Relaxed structures: P63/mmc NiSb(0001) on P63/mmc TlInS2(0001)

2 cells of NiSb(0001) on 2 of TlInS2(0001), with [11-20] along [2-1-10]; the film is strained by −1.9% and −1.9% in the plane and +2.1% along its normal. The learned potential PET-MAD placed the film on the substrate, for up to three pairs of terminations. DFT then relaxed up to 6 Å on each side of the interface, with the rest of the substrate held and the rest of the film rigid, and the same atoms of each slab alone.

The interface (6 In, 10 Ni, 12 S, 10 Sb and 6 Tl atoms), relaxed in r2SCAN+rVV10:
44
Lattice="-1.9211 3.3274 0 -5.7632 -3.3274 0 0 0 48" pbc="T T F"
Tl -3.81 -2.198 7.09
S -5.748 -1.098 9.028
S -1.937 -1.115 9.066
In -3.823 0.012 10.486
In -0.019 -0.008 10.487
S -3.865 -2.229 11.926
S -1.905 1.121 11.931
Tl -5.763 -1.109 14.203
Tl -1.921 -1.109 14.203
S -3.842 -2.218 16.476
S -1.921 1.109 16.476
In -3.842 0 17.92
In 0 0 17.92
S -5.763 -1.109 19.364
S -1.921 -1.109 19.364
Tl -3.842 -2.218 21.637
Tl -1.921 1.109 21.637
S -1.88 -1.083 23.908
S -5.797 -1.126 24.049
In -3.81 0.021 25.289
In -0.033 -0.016 25.49
S -3.694 -2.129 26.843
S -2.012 1.06 26.941
Tl -5.721 -1.081 28.615
Ni -3.161 -1.821 28.996
Ni -2.129 0.993 29.227
Sb -0.268 -0.15 30.637
Sb -3.879 -0.018 30.669
Ni -4.003 -2.307 31.809
Ni -2.063 1.031 31.981
Sb -5.888 -1.177 33.178
Sb -2.075 -1.194 33.217
Ni -3.994 -2.302 34.51
Ni -2.073 1.025 34.51
Sb -3.994 -0.084 35.812
Sb -0.152 -0.084 35.812
Ni -3.995 -2.303 37.08
Ni -2.074 1.024 37.08
Sb -5.916 -1.193 38.439
Sb -2.074 -1.193 38.439
Ni -3.993 -2.301 39.649
Ni -2.072 1.026 39.649
Sb -3.994 -0.086 40.931
Sb -0.151 -0.086 40.931

The slab of P63/mmc TlInS2(0001) alone (6 In, 12 S and 6 Tl atoms), relaxed in r2SCAN+rVV10:
24
Lattice="-1.9211 3.3274 0 -5.7632 -3.3274 0 0 0 35.84" pbc="T T F"
Tl -3.81 -2.198 7.097
S -5.748 -1.098 9.035
S -1.937 -1.115 9.072
In -3.823 0.012 10.493
In -0.019 -0.008 10.494
S -3.865 -2.229 11.933
S -1.905 1.121 11.938
Tl -5.763 -1.109 14.21
Tl -1.921 -1.109 14.21
S -3.842 -2.218 16.483
S -1.921 1.109 16.483
In -3.842 0 17.927
In 0 0 17.927
S -5.763 -1.109 19.371
S -1.921 -1.109 19.371
Tl -3.842 -2.218 21.643
Tl -1.921 1.109 21.643
S -5.744 -1.094 23.92
S -1.936 -1.114 23.913
In -3.824 0.014 25.349
In -0.015 -0.004 25.365
S -3.852 -2.22 26.827
S -1.909 1.121 26.784
Tl -5.803 -1.128 28.708

The strained slab of P63/mmc NiSb(0001) alone (10 Ni and 10 Sb atoms), relaxed in r2SCAN+rVV10:
20
Lattice="-1.9211 3.3274 0 -5.7632 -3.3274 0 0 0 25.6" pbc="T T F"
Ni -3.96 -2.283 7.062
Ni -2.039 1.045 7.062
Sb -3.963 -0.066 8.059
Sb -0.121 -0.066 8.059
Ni -3.958 -2.281 9.561
Ni -2.037 1.046 9.561
Sb -5.875 -1.17 10.773
Sb -2.033 -1.17 10.773
Ni -3.951 -2.277 12.091
Ni -2.029 1.05 12.091
Sb -3.951 -0.059 13.393
Sb -0.108 -0.059 13.393
Ni -3.951 -2.278 14.66
Ni -2.03 1.049 14.66
Sb -5.872 -1.168 16.02
Sb -2.03 -1.168 16.02
Ni -3.949 -2.276 17.229
Ni -2.028 1.051 17.229
Sb -3.95 -0.061 18.512
Sb -0.107 -0.061 18.512

The interface (6 In, 10 Ni, 12 S, 10 Sb and 6 Tl atoms), relaxed in r2SCAN+rVV10:
44
Lattice="-1.9211 3.3274 0 -5.7632 -3.3274 0 0 0 50.4" pbc="T T F"
Tl -3.81 -2.198 7.493
S -5.748 -1.098 9.431
S -1.937 -1.115 9.468
In -3.823 0.012 10.889
In -0.019 -0.008 10.89
S -3.865 -2.229 12.329
S -1.905 1.121 12.334
Tl -5.763 -1.109 14.606
Tl -1.921 -1.109 14.606
S -3.842 -2.218 16.879
S -1.921 1.109 16.879
In -3.842 0 18.323
In 0 0 18.323
S -5.763 -1.109 19.767
S -1.921 -1.109 19.767
Tl -3.842 -2.218 22.04
Tl -1.921 1.109 22.04
S -5.764 -1.105 24.295
S -1.943 -1.118 24.28
In -3.843 0.005 25.716
In -0.032 -0.014 25.752
S -3.864 -2.225 27.189
S -1.941 1.103 27.161
Tl -5.829 -1.14 29.039
Sb -3.862 0.001 31.478
Sb -0.047 -0.016 31.538
Ni -3.869 -2.222 32.775
Ni -1.955 1.101 32.8
Sb -5.781 -1.107 34.003
Sb -1.957 -1.118 34.007
Ni -3.876 -2.226 35.392
Ni -1.963 1.097 35.398
Sb -3.893 -0.018 36.655
Sb -0.051 -0.017 36.655
Ni -3.893 -2.236 37.958
Ni -1.972 1.092 37.958
Sb -5.814 -1.126 39.249
Sb -1.972 -1.126 39.249
Ni -3.893 -2.235 40.499
Ni -1.971 1.093 40.499
Sb -3.893 -0.018 41.955
Sb -0.051 -0.018 41.955
Ni -3.893 -2.238 42.961
Ni -1.972 1.09 42.961

The strained slab of P63/mmc NiSb(0001) alone (10 Ni and 10 Sb atoms), relaxed in r2SCAN+rVV10:
20
Lattice="-1.9211 3.3274 0 -5.7632 -3.3274 0 0 0 25.6" pbc="T T F"
Sb -3.893 -0.017 7.023
Sb -0.051 -0.017 7.023
Ni -3.894 -2.235 8.351
Ni -1.973 1.092 8.351
Sb -5.815 -1.126 9.517
Sb -1.973 -1.126 9.517
Ni -3.896 -2.236 10.948
Ni -1.974 1.091 10.948
Sb -3.903 -0.022 12.207
Sb -0.061 -0.022 12.207
Ni -3.903 -2.24 13.51
Ni -1.982 1.087 13.51
Sb -5.824 -1.13 14.801
Sb -1.981 -1.13 14.801
Ni -3.902 -2.239 16.051
Ni -1.981 1.088 16.051
Sb -3.903 -0.023 17.507
Sb -0.061 -0.023 17.507
Ni -3.903 -2.242 18.513
Ni -1.982 1.085 18.513
